Relaxed structures: Fm-3m Au(111) on P63mc AlN(10-10)

10 cells of Au(111) on 5 of AlN(10-10), with [21-3] along [2-423]; the film is strained by +4.8% and +0.5% in the plane and −3.5% along its normal. The learned potential PET-MAD placed the film on the substrate, for up to three pairs of terminations. DFT then relaxed up to 6 Å on each side of the interface, with the rest of the substrate held and the rest of the film rigid, and the same atoms of each slab alone.

The strained slab of Fm-3m Au(111) alone (Au50), relaxed in r2SCAN+rVV10:
50
Lattice="-6.2031 4.9718 0 -3.1016 -9.9436 0 0 0 22.4" pbc="T T F"
Au -2.801 -8.348 6.643
Au -5.589 -7.351 6.641
Au -3.418 -5.365 6.642
Au -6.211 -4.37 6.643
Au -1.245 -3.382 6.641
Au -4.037 -2.382 6.641
Au -6.829 -1.39 6.642
Au -1.863 -0.398 6.642
Au -4.654 0.597 6.641
Au -5.278 3.577 6.642
Au -4.487 -8.676 8.93
Au -2.315 -6.687 8.931
Au -5.106 -5.692 8.931
Au -7.899 -4.699 8.929
Au -2.935 -3.703 8.93
Au -5.726 -2.71 8.931
Au -0.764 -1.716 8.931
Au -3.555 -0.721 8.931
Au -6.346 0.273 8.931
Au -4.175 2.262 8.931
Au -4.004 -7.025 11.198
Au -6.796 -6.031 11.198
Au -1.833 -5.036 11.198
Au -4.625 -4.042 11.198
Au -7.416 -3.048 11.198
Au -2.454 -2.053 11.198
Au -5.245 -1.059 11.198
Au -0.283 -0.065 11.198
Au -3.074 0.93 11.198
Au -5.865 1.924 11.198
Au -2.885 -8.349 13.481
Au -5.677 -7.355 13.481
Au -3.506 -5.366 13.481
Au -6.297 -4.372 13.481
Au -1.335 -3.377 13.481
Au -4.126 -2.383 13.481
Au -6.918 -1.389 13.481
Au -1.955 -0.394 13.481
Au -4.746 0.6 13.481
Au -5.367 3.583 13.481
Au -4.558 -8.682 15.811
Au -2.387 -6.693 15.811
Au -5.178 -5.699 15.811
Au -7.969 -4.704 15.811
Au -3.007 -3.71 15.811
Au -5.798 -2.716 15.811
Au -0.836 -1.721 15.811
Au -3.627 -0.727 15.811
Au -6.419 0.268 15.811
Au -4.248 2.256 15.811
